Relaxed structures: Pm-3m PrHg(110) on Fm-3m PbTe(110)

3 cells of PrHg(110) on 2 of PbTe(110), with [1-11] along [001]; the film is strained by −1.8% and −1.8% in the plane and +2.2% along its normal. The learned potential PET-MAD placed the film on the substrate, for up to three pairs of terminations. DFT then relaxed up to 6 Å on each side of the interface, with the rest of the substrate held and the rest of the film rigid, and the same atoms of each slab alone.

The interface (15 Hg, 20 Pb, 15 Pr and 20 Te atoms), relaxed in r2SCAN+rVV10:
70
Lattice="0 6.5078 0 -9.2034 0 0 0 0 48" pbc="T T F"
Te -6.905 6.439 6.51
Te -2.303 6.439 6.51
Pb -6.904 3.416 6.687
Pb -2.302 3.416 6.687
Pb -4.602 6.506 8.617
Pb 0 6.506 8.617
Te -4.604 3.228 8.74
Te -0.003 3.228 8.74
Te -6.902 0 11.151
Te -2.301 0 11.151
Pb -6.902 3.254 11.151
Pb -2.301 3.254 11.151
Pb -4.602 0 13.452
Pb 0 0 13.452
Te -4.602 3.254 13.452
Te 0 3.254 13.452
Te -6.902 0 15.753
Te -2.301 0 15.753
Pb -6.902 3.254 15.753
Pb -2.301 3.254 15.753
Pb -4.602 0 18.053
Pb 0 0 18.053
Te -4.602 3.254 18.053
Te 0 3.254 18.053
Te -6.902 0 20.354
Te -2.301 0 20.354
Pb -6.902 3.254 20.354
Pb -2.301 3.254 20.354
Pb -4.602 0 22.655
Pb 0 0 22.655
Te -4.602 3.254 22.655
Te 0 3.254 22.655
Pb -2.294 3.235 24.876
Pb -6.905 3.336 24.869
Te -2.317 6.487 24.907
Te -6.9 0.068 24.999
Te -4.748 2.999 27.224
Te -9.145 3.696 27.238
Pb -4.486 6.017 27.256
Pb -8.756 0.659 27.509
Pr -6.967 3.456 29.59
Pr -0.989 5.371 29.815
Pr -3.899 1.423 29.92
Hg -6.953 0.188 30.055
Hg -0.821 2.143 30.254
Hg -4.011 4.705 30.284
Hg -8.457 4.361 32.444
Hg -5.574 2.539 32.544
Hg -2.389 0.136 32.585
Pr -8.509 1.124 32.734
Pr -2.396 3.405 32.767
Pr -5.5 5.747 32.776
Hg -6.997 0.19 35.452
Pr -3.93 1.274 35.452
Hg -0.862 2.359 35.452
Pr -6.997 3.444 35.452
Hg -3.93 4.528 35.452
Pr -0.862 5.613 35.452
Pr -8.527 1.269 38.18
Pr -2.392 3.438 38.18
Pr -5.459 5.607 38.18
Hg -2.389 0.187 38.579
Hg -5.456 2.356 38.579
Hg -8.524 4.525 38.579
Hg -6.997 0.184 40.918
Hg -0.862 2.353 40.918
Hg -3.929 4.523 40.918
Pr -3.932 1.27 41.283
Pr -7 3.439 41.283
Pr -0.865 5.608 41.283

The strained slab of Pm-3m PrHg(110) alone (15 Hg and 15 Pr atoms), relaxed in r2SCAN+rVV10:
30
Lattice="0 6.5078 0 -9.2034 0 0 0 0 25.6" pbc="T T F"
Pr -3.967 1.281 7.205
Pr -7.035 3.45 7.205
Pr -0.899 5.62 7.205
Hg -7.035 0.197 7.471
Hg -0.899 2.366 7.471
Hg -3.967 4.536 7.471
Hg -2.433 0.198 9.804
Hg -5.501 2.367 9.804
Hg -8.568 4.536 9.804
Pr -8.568 1.282 10.102
Pr -2.433 3.451 10.102
Pr -5.501 5.62 10.102
Hg -7.038 0.197 12.773
Pr -3.97 1.281 12.773
Hg -0.902 2.366 12.773
Pr -7.038 3.451 12.773
Hg -3.97 4.535 12.773
Pr -0.902 5.62 12.773
Pr -8.568 1.276 15.501
Pr -2.432 3.445 15.501
Pr -5.5 5.614 15.501
Hg -2.429 0.194 15.9
Hg -5.497 2.363 15.9
Hg -8.565 4.532 15.9
Hg -7.038 0.191 18.239
Hg -0.902 2.36 18.239
Hg -3.97 4.53 18.239
Pr -3.973 1.277 18.604
Pr -7.041 3.446 18.604
Pr -0.905 5.615 18.604
